Relaxed crystal structures

TiMnPd2 (I4/mmm), relaxed in r2SCAN:
{"group": "I4/mmm", "cell": {"a": 4.001, "c": 7.505}, "sites": [["Ti", "2a", 0, 0, 0], ["Mn", "2b", 0, 0, 0.5], ["Pd", "4d", 0, 0.5, 0.25]]}

TiMnPd2 (P4/mmm), relaxed in r2SCAN:
{"group": "P4/mmm", "cell": {"a": 3.953, "c": 3.802}, "sites": [["Mn", "1a", 0, 0, 0], ["Ti", "1c", 0.5, 0.5, 0], ["Pd", "2e", 0, 0.5, 0.5]]}

MgMnPt2 (I4/mmm), relaxed in r2SCAN:
{"group": "I4/mmm", "cell": {"a": 4.13, "c": 7.099}, "sites": [["Mg", "2a", 0, 0, 0], ["Mn", "2b", 0, 0, 0.5], ["Pt", "4d", 0, 0.5, 0.25]]}

MnPt2Be (I4/mmm), relaxed in r2SCAN:
{"group": "I4/mmm", "cell": {"a": 3.967, "c": 6.761}, "sites": [["Be", "2a", 0, 0, 0], ["Mn", "2b", 0, 0, 0.5], ["Pt", "4d", 0, 0.5, 0.25]]}

Pd2MnGe (P63/mmc), relaxed in r2SCAN:
{"group": "P6_3/mmc", "cell": {"a": 4.206, "c": 8.379}, "sites": [["Ge", "2a", 0, 0, 0], ["Mn", "2c", "1/3", "2/3", 0.25], ["Pd", "4f", "1/3", "2/3", 0.5857]]}

Pt2MnSi (I4/mmm), relaxed in r2SCAN:
{"group": "I4/mmm", "cell": {"a": 4.571, "c": 5.488}, "sites": [["Si", "2a", 0, 0, 0], ["Mn", "2b", 0, 0, 0.5], ["Pt", "4d", 0, 0.5, 0.25]]}

MnPtBe2 (P4/mmm), relaxed in r2SCAN:
{"group": "P4/mmm", "cell": {"a": 2.859, "c": 5.508}, "sites": [["Mn", "1a", 0, 0, 0], ["Pt", "1b", 0, 0, 0.5], ["Be", "2h", 0.5, 0.5, 0.2612]]}

MnPtBe2 (F-43m), relaxed in r2SCAN:
{"group": "F-43m", "cell": {"a": 5.73}, "sites": [["Mn", "4a", 0, 0, 0], ["Be", "4b", 0.5, 0.5, 0.5], ["Pt", "4c", 0.25, 0.25, 0.25], ["Be", "4d", 0.75, 0.75, 0.75]]}
